Relaxed surfaces of Hf2Ga2Al (Fdd2)

Miller indices refer to the conventional cell with roughly a = 9.4 Å, b = 14.0 Å, c = 5.4 Å. A slab's termination, or an adsorbate's site, needn't be the most stable one. Unless it was free, the lattice is the bulk crystal's, which may come from another functional.

A (100) slab (6 Al, 12 Ga and 12 Hf atoms), relaxed in r2SCAN:
30
Lattice="5.3783 0 0 -2.6891 6.9623 0 0 0 28.0453" pbc="T T F"
Ga 1.4 5.319 7.446
Hf -1.314 6.126 7.687
Al 3.121 3.428 8.169
Ga 1.269 1.778 8.595
Hf 4.05 0.703 8.959
Hf 0.002 4.196 9.775
Ga 2.59 5.266 9.88
Al 1.794 0.008 10.497
Ga -0.037 1.69 11.17
Hf 2.683 2.741 11.191
Ga -1.404 5.149 12.189
Hf 1.35 6.27 12.175
Al 0.493 3.5 12.851
Hf 1.351 0.732 13.541
Ga 3.974 1.832 13.518
Hf 2.695 4.214 14.504
Ga -0.06 5.313 14.527
Al 4.527 0.018 15.194
Ga 2.63 1.668 15.856
Hf 0.005 2.789 15.87
Ga 1.308 5.172 16.875
Hf -1.35 6.222 16.854
Al 3.138 3.489 17.548
Ga 1.246 1.785 18.165
Hf 4.036 0.715 18.27
Hf 0.016 4.184 19.086
Ga 2.614 5.259 19.45
Al -0.912 6.909 19.876
Hf 2.72 2.645 20.358
Ga 0.055 1.838 20.599

A (120) slab (16 Al, 32 Ga and 32 Hf atoms), relaxed in r2SCAN with the first 34 atoms held:
80
Lattice="10.7566 0 0 -2.6891 11.6429 0 0 0 26.1607" pbc="T T F"
Ga -0.06 2.213 11.232
Ga 5.319 2.213 11.232
Hf 0.01 9.684 11.28
Hf 5.388 9.684 11.28
Hf 1.354 6.594 11.521
Hf 6.733 6.594 11.521
Al -2.205 11.431 11.685
Al 3.173 11.431 11.685
Hf 4.043 4.626 11.85
Hf 9.422 4.626 11.85
Hf 2.699 1.536 12.09
Hf 8.077 1.536 12.09
Ga 2.629 9.007 12.138
Ga 8.008 9.007 12.138
Ga 1.285 3.996 12.743
Ga 6.663 3.996 12.743
Al -0.861 7.479 13.08
Al 4.518 7.479 13.08
Ga 1.285 10.963 13.418
Ga 6.663 10.963 13.418
Ga 2.629 5.952 14.023
Ga 8.008 5.952 14.023
Hf 0.01 1.781 14.071
Hf 5.388 1.781 14.071
Hf -1.335 10.333 14.311
Hf 4.043 10.333 14.311
Al 3.173 3.528 14.475
Al 8.551 3.528 14.475
Hf 1.354 8.365 14.64
Hf 6.733 8.365 14.64
Ga 2.629 1.103 14.928
Ga 8.008 1.103 14.928
Hf 0.01 5.275 14.88
Hf 5.388 5.275 14.88
Al 9.712 0.212 7.556
Ga 1.519 3.379 7.768
Ga 6.85 3.358 7.769
Ga 5.282 10.165 8.268
Ga -0.115 10.191 8.456
Hf 8.072 5.834 8.685
Hf 2.718 5.856 8.681
Al 0.452 7.783 8.815
Al 5.758 7.78 8.835
Hf 4.002 2.898 8.886
Hf 9.396 2.851 8.873
Hf 1.293 0.905 9.106
Hf 6.785 0.895 9.127
Ga 0.009 5.283 9.074
Ga 5.395 5.283 9.104
Hf 8.041 9.469 9.288
Hf 2.745 9.396 9.364
Ga 4.05 0.212 9.636
Ga 9.327 0.202 10.005
Al 7.144 3.742 10.305
Al 1.749 3.768 10.309
Ga 4.031 7.218 10.629
Ga -1.355 7.256 10.581
Ga 4.028 7.742 15.536
Ga -1.351 7.702 15.572
Al 7.127 11.191 15.85
Al 1.767 11.217 15.857
Ga 6.638 3.118 16.158
Ga 1.36 3.1 16.533
Hf 2.742 5.557 16.797
Hf 8.043 5.502 16.872
Hf 4.096 2.424 17.039
Ga 0.018 9.661 17.038
Hf 9.359 2.407 17.053
Ga 5.39 9.692 17.111
Hf 1.317 0.408 17.268
Hf 6.7 0.474 17.295
Al 0.448 7.171 17.348
Al 5.76 7.185 17.322
Hf 2.707 9.117 17.474
Hf 8.085 9.111 17.477
Ga -0.123 4.767 17.705
Ga 5.289 4.797 17.891
Ga 1.469 11.599 18.392
Ga 6.894 11.58 18.389
Al 7.021 3.105 18.607

A (151) slab (10 Al, 20 Ga and 20 Hf atoms), relaxed in r2SCAN with the first 14 atoms held:
50
Lattice="5.3854 0 0 1.3286 13.5714 0 0 0 25.7943" pbc="T T F"
Ga 2.143 1.612 10.962
Hf 5.964 6.28 11.123
Al 0.423 2.854 12.331
Ga 4.822 13.257 12.281
Hf 3.418 10.658 12.562
Hf 3.272 7.327 12.874
Al 5.801 8.64 12.929
Hf 0.74 0.133 13.118
Ga 1.938 4.831 13.093
Ga 4.631 4.905 13.217
Ga 6.171 11.183 13.352
Hf 3.279 2.28 13.513
Ga 2.136 9.257 14.672
Al 4.451 12.426 14.722
Ga 3.264 7.758 7.488
Al 6.037 10.788 7.601
Al 4.496 3.187 7.901
Hf 2.081 5.109 7.975
Ga 1.965 12.907 8.158
Hf 2.047 1.839 8.305
Ga 4.666 12.869 8.302
Ga 4.786 5.699 8.353
Hf 6.061 8.175 8.436
Hf 3.342 10.294 8.683
Ga 0.685 3.697 9.883
Al 3.158 6.848 9.976
Hf 4.774 1.099 10.058
Hf 5.989 11.331 10.527
Al 3.132 12.644 10.472
Hf 3.39 4.145 10.723
Ga 4.629 8.848 10.729
Ga 1.955 8.905 10.837
Hf 0.688 6.65 15.005
Hf 0.575 3.329 15.266
Al 3.139 4.596 15.312
Ga 4.665 0.821 15.504
Hf 4.788 9.635 15.471
Ga 1.908 0.915 15.589
Ga 3.402 7.147 15.666
Hf 1.916 11.85 15.995
Al 1.859 8.498 17.223
Hf 3.373 2.598 17.268
Ga 4.729 5.119 17.358
Hf 4.592 12.904 17.512
Hf 2.013 5.649 17.679
Al 0.504 0.768 17.832
Hf 4.663 7.818 17.996
Ga 3.395 10.437 17.997
Ga 5.867 10.508 18.071
Ga 0.828 3.229 18.218

A (110) slab (12 Al, 24 Ga and 24 Hf atoms), relaxed in r2SCAN with the first 24 atoms held:
60
Lattice="8.3812 0 0 0 10.7566 0 0 0 26.628" pbc="T T F"
Al 0 0.861 11.376
Al 4.191 2.205 11.376
Al 0 6.239 11.376
Al 4.191 7.584 11.376
Ga 6.628 2.749 11.756
Ga 6.628 8.127 11.756
Hf 5.704 5.369 12.34
Hf 5.704 10.747 12.34
Ga 3.172 4.093 12.854
Ga 3.172 9.472 12.854
Hf 0.316 4.024 13.142
Hf 0.316 9.402 13.142
Hf 2.281 1.335 13.486
Hf 2.281 6.713 13.486
Ga 7.806 1.404 13.774
Ga 7.806 6.783 13.774
Hf 5.275 2.679 14.288
Hf 5.275 8.058 14.288
Ga 4.351 0.06 14.872
Ga 4.351 5.438 14.872
Al 2.598 3.55 15.252
Al 6.788 4.894 15.252
Al 2.598 8.928 15.252
Al 6.788 10.273 15.252
Al 5.944 3.686 7.616
Al 1.632 5.028 7.745
Ga 4.097 5.443 7.727
Ga 3.746 0.005 7.992
Hf 3.156 2.753 8.532
Hf 3.075 7.942 8.558
Ga 0.567 1.27 8.839
Ga 0.399 6.884 8.787
Hf 6.047 1.333 9.314
Hf 6.035 6.643 9.349
Hf 8.079 3.972 9.583
Ga 5.274 9.377 9.579
Hf 8.047 9.437 9.725
Ga 5.182 4.096 9.941
Hf 2.694 5.373 10.473
Hf 2.636 10.725 10.482
Ga 1.733 2.727 10.997
Ga 1.741 8.095 10.985
Ga 0.862 0.036 15.634
Ga 0.859 5.409 15.638
Hf 8.343 8.034 16.143
Hf 8.278 2.686 16.154
Ga 5.792 1.405 16.682
Hf 2.934 6.749 16.903
Hf 2.899 1.287 17.045
Ga 5.706 6.69 17.065
Hf 4.951 3.955 17.28
Hf 4.929 9.402 17.315
Ga 2.204 4.191 17.835
Ga 2.026 9.336 17.791
Hf 7.821 0.072 18.097
Hf 7.907 5.252 18.066
Ga 7.243 8.087 18.636
Al 0.965 2.342 18.884
Ga 6.886 2.76 18.902
Al 5.044 0.996 19.009

A (111) slab (6 Al, 12 Ga and 12 Hf atoms), relaxed in r2SCAN with the first 10 atoms held:
30
Lattice="5.3854 0 0 1.3428 7.3418 0 0 0 27.152" pbc="T T F"
Al 4.472 6.1 11.919
Hf 4.636 3.133 12.085
Hf 1.943 5.068 12.732
Ga 4.85 0.361 12.84
Hf 2.097 1.246 13.183
Ga 0.609 3.316 14.524
Ga 3.302 3.453 14.57
Hf 4.79 5.914 14.745
Ga 2.157 6.827 15.003
Al 4.479 1.32 15.233
Al 0.479 0.122 7.454
Hf 1.924 4.708 7.849
Ga 2.122 1.916 8.108
Hf 4.644 6.61 8.351
Hf 4.793 2.68 8.76
Ga 3.317 4.771 10.136
Ga 5.958 4.925 10.185
Hf 0.752 0.05 10.322
Ga 3.483 0.972 10.567
Al 1.762 2.782 10.722
Al 1.757 4.658 16.289
Hf 1.957 1.668 16.473
Hf 4.616 3.56 17.181
Ga 3.557 6.217 17.201
Hf 6.151 7.159 17.746
Hf 2.12 4.487 19.004
Ga 3.347 1.918 19.072
Ga 0.666 2.07 19.064
Ga 4.821 5.207 19.493
Al 3.166 7.19 19.512

A (331) slab (10 Al, 20 Ga and 20 Hf atoms), relaxed in r2SCAN with the first 18 atoms held:
50
Lattice="8.3812 0 0 2.5976 8.9502 0 0 0 26.569" pbc="T T F"
Hf 8.065 5.304 11.134
Ga 4.03 3.28 12.082
Hf 8.461 0.337 12.158
Hf 6.1 7.579 12.61
Al 1.593 3.605 12.66
Ga 7.537 2.951 12.767
Hf 3.106 6.019 12.75
Ga 8.956 7.391 12.839
Ga 2.611 1.264 13.174
Al 5.784 4.817 13.242
Hf 5.468 1.201 13.464
Ga 4.03 8.128 14.411
Hf 8.461 5.185 14.487
Hf 3.502 3.476 14.939
Al 9.974 8.453 14.989
Hf 8.89 1.917 15.08
Ga 7.537 7.799 15.096
Ga 6.358 3.289 15.168
Hf 5.297 8.6 7.725
Ga 3.195 6.791 7.893
Ga 1.707 2.242 7.974
Al 4.195 2.673 8.106
Hf 8.765 6.716 8.206
Ga 5.376 0.486 8.302
Hf 5.619 5.358 8.269
Al 8.164 3.938 8.448
Hf 8.155 0.441 8.895
Hf 2.694 4.483 9.708
Ga 6.663 7.413 9.791
Hf 6.095 2.717 10.271
Al 4.21 7.645 10.275
Hf 3.098 1.128 10.452
Ga 8.969 2.59 10.463
Ga 10.176 7.052 10.497
Ga 5.186 5.355 10.901
Al 8.41 8.928 10.862
Al 3.222 0.669 15.522
Ga 2.639 6.111 15.51
Hf 5.494 6.057 15.934
Hf 5.801 1.148 16.78
Ga 1.431 4.077 16.807
Hf 3.522 8.352 17.167
Al 7.358 4.203 17.265
Hf 8.886 6.739 17.302
Ga 4.898 3.678 17.584
Ga 6.399 8.21 17.694
Hf 2.803 1.93 17.865
Al 3.271 5.532 17.928
Ga 8.374 1.873 17.97
Ga 9.723 8.802 18.823

A (101) slab (10 Al, 20 Ga and 20 Hf atoms), relaxed in r2SCAN with the first 16 atoms held:
50
Lattice="5.3854 0 0 0 13.9247 0 0 0 25.4184" pbc="T T F"
Ga 3.295 5.15 10.854
Ga 0.602 5.294 10.854
Hf 0.593 11.164 10.929
Hf 3.286 13.204 10.929
Al 1.78 3.481 12.16
Al 4.472 6.962 12.16
Ga 3.5 1.668 12.524
Ga 0.807 8.775 12.524
Hf 0.747 0.72 12.569
Hf 3.44 9.723 12.569
Ga 1.952 12.112 13.184
Ga 4.645 12.256 13.184
Hf 4.636 4.202 13.259
Hf 1.943 6.242 13.259
Al 3.13 0 14.49
Al 0.437 10.444 14.49
Al 4.57 3.601 7.525
Al 1.877 6.843 7.525
Ga 0.807 1.68 7.721
Ga 3.5 8.764 7.721
Hf 3.456 0.872 8.056
Hf 0.764 9.571 8.056
Ga 4.606 12.091 8.269
Ga 1.914 12.278 8.269
Hf 1.993 4.17 8.6
Hf 4.686 6.273 8.6
Al 3.114 10.457 9.791
Al 0.421 13.911 9.791
Ga 2.097 1.814 10.222
Ga 4.79 8.63 10.222
Hf 4.764 2.743 10.276
Hf 2.071 7.7 10.276
Ga 4.878 1.852 14.912
Ga 2.186 8.591 14.912
Hf 2.138 2.747 14.983
Hf 4.831 7.697 14.983
Ga 0.614 5.135 15.541
Ga 3.306 5.309 15.541
Hf 3.297 11.166 15.579
Hf 0.604 13.202 15.579
Hf 3.455 0.641 17.14
Al 4.501 3.432 17.064
Al 1.808 7.011 17.064
Hf 0.763 9.803 17.14
Ga 0.827 1.44 17.416
Ga 3.52 9.003 17.416
Hf 1.86 4.177 17.801
Hf 4.553 6.266 17.801
Ga 4.692 12.076 17.946
Ga 1.999 12.293 17.946

A (131) slab (8 Al, 16 Ga and 16 Hf atoms), relaxed in r2SCAN with the first 14 atoms held:
40
Lattice="5.3854 0 0 -1.357 9.8656 0 0 0 27.597" pbc="T T F"
Ga 2.136 8.152 11.508
Hf 3.279 1.103 12.074
Hf -0.617 8.789 12.211
Hf 0.733 5.699 12.41
Ga 3.486 6.4 13.05
Al 3.115 3.83 13.255
Hf 0.586 2.543 13.52
Al 1.766 7.937 14.077
Ga 4.638 0.174 14.337
Ga 1.945 0.276 14.44
Ga -0.55 4.851 14.796
Hf -0.764 7.667 15.363
Hf 2.083 5.488 15.5
Hf 3.433 2.397 15.699
Al 3.319 4.593 7.592
Ga -0.789 6.835 7.649
Ga 1.976 6.812 7.81
Ga 0.557 1.656 8.176
Hf 0.619 4.449 8.72
Hf 3.35 2.254 9.009
Hf 3.432 9.037 9.199
Ga 0.769 9.7 9.527
Al 0.436 7.138 9.932
Hf 3.288 5.861 10.328
Al 0.472 1.354 10.808
Ga 1.927 3.489 11.056
Ga 4.65 3.574 11.147
Ga 0.801 3.089 16.321
Al 0.44 0.536 16.594
Hf 1.903 9.094 16.761
Al 4.459 4.646 17.295
Ga 0.647 6.71 17.635
Ga 3.272 6.847 17.732
Ga 2.094 1.505 18.415
Hf 1.956 4.349 18.587
Hf 4.753 2.274 18.73
Hf -0.57 8.844 18.933
Ga 2.247 9.657 19.592
Hf -0.74 5.638 19.875
Al 1.856 7.126 19.963

A (011) slab (10 Al, 20 Ga and 20 Hf atoms), relaxed in r2SCAN with the first 18 atoms held:
50
Lattice="7.4636 0 0 0 9.3318 0 0 0 26.3404" pbc="T T F"
Hf 5.854 3.976 10.986
Hf 2.122 7.689 10.986
Al 1.279 4.666 11.169
Al 5.011 6.999 11.169
Ga 3.166 2.994 11.315
Ga 6.898 8.671 11.315
Ga 2.547 0.661 12.517
Ga 6.279 1.672 12.517
Hf 3.541 5.356 12.975
Hf 7.273 6.309 12.975
Hf 1.153 3.023 13.495
Hf 4.885 8.642 13.495
Al 0.31 0 13.677
Al 4.042 2.333 13.677
Ga 5.929 4.005 13.823
Ga 2.197 7.659 13.823
Ga 1.578 5.326 15.026
Ga 5.31 6.338 15.026
Ga 4.408 0.771 7.484
Ga 0.676 1.562 7.484
Hf 5.497 5.333 8.167
Hf 1.765 6.332 8.167
Ga 0.452 3.951 8.508
Ga 4.184 7.714 8.508
Al 5.923 2.39 8.611
Hf 3.123 3.02 8.563
Hf 6.855 8.645 8.563
Al 2.191 9.275 8.611
Ga 3.507 5.337 10.063
Ga 7.239 6.328 10.063
Hf 4.524 0.674 10.481
Hf 0.792 1.659 10.481
Hf 2.547 0.69 15.54
Hf 6.279 1.643 15.54
Hf 3.931 3.929 16.021
Hf 0.199 7.736 16.021
Al 6.826 4.716 16.147
Al 3.094 6.948 16.147
Ga 1.214 3.005 16.309
Ga 4.946 8.66 16.309
Ga 0.585 0.687 17.733
Ga 4.317 1.646 17.733
Hf 1.629 5.386 17.989
Hf 5.361 6.279 17.989
Hf 6.612 3.161 18.368
Hf 2.88 8.504 18.368
Al 2.083 2.568 18.679
Al 5.815 9.097 18.679
Ga 4.028 4.194 18.968
Ga 0.296 7.471 18.968

A (311) slab (8 Al, 16 Ga and 16 Hf atoms), relaxed in r2SCAN with the first 16 atoms held:
40
Lattice="7.4636 0 0 -2.9067 8.8547 0 0 0 24.7648" pbc="T T F"
Ga 3.991 0.899 10.633
Hf 3.397 5.656 10.872
Hf 6.679 0.102 11.294
Al 4.867 3.255 11.316
Hf -0.335 5.154 11.682
Hf 1.978 2.736 11.807
Ga 1.434 7.414 11.927
Al -0.803 8.748 11.977
Ga -0.71 2.498 12.815
Ga 5.166 6.881 12.787
Ga 2.053 5.163 13.277
Hf 4.366 1.065 13.516
Hf 4.741 4.366 13.938
Al 2.929 7.519 13.96
Hf 0.634 0.564 14.326
Hf 0.04 7 14.451
Ga 0.094 2.866 7.548
Ga -1.121 7.364 7.579
Ga 3.146 5.55 7.965
Hf 5.438 1.412 8.403
Al 3.924 7.845 8.547
Hf 5.786 4.718 8.673
Hf 1.586 0.896 9.05
Ga 3.418 3.169 9.057
Hf 1.108 7.306 9.16
Al 1.202 4.441 9.359
Ga -0.32 2.642 10.202
Ga -1.694 7.116 10.159
Al 0.175 4.111 14.53
Ga 2.467 2.828 14.588
Ga 6.114 2.342 15.551
Ga 4.717 6.704 15.561
Ga 3.076 0.593 16.041
Hf 2.24 5.342 16.132
Hf 2.859 8.607 16.47
Al 3.965 3.066 16.718
Hf -1.068 4.985 16.799
Hf 1.054 2.444 16.907
Al -1.754 8.237 17.259
Ga 0.621 7.115 17.408
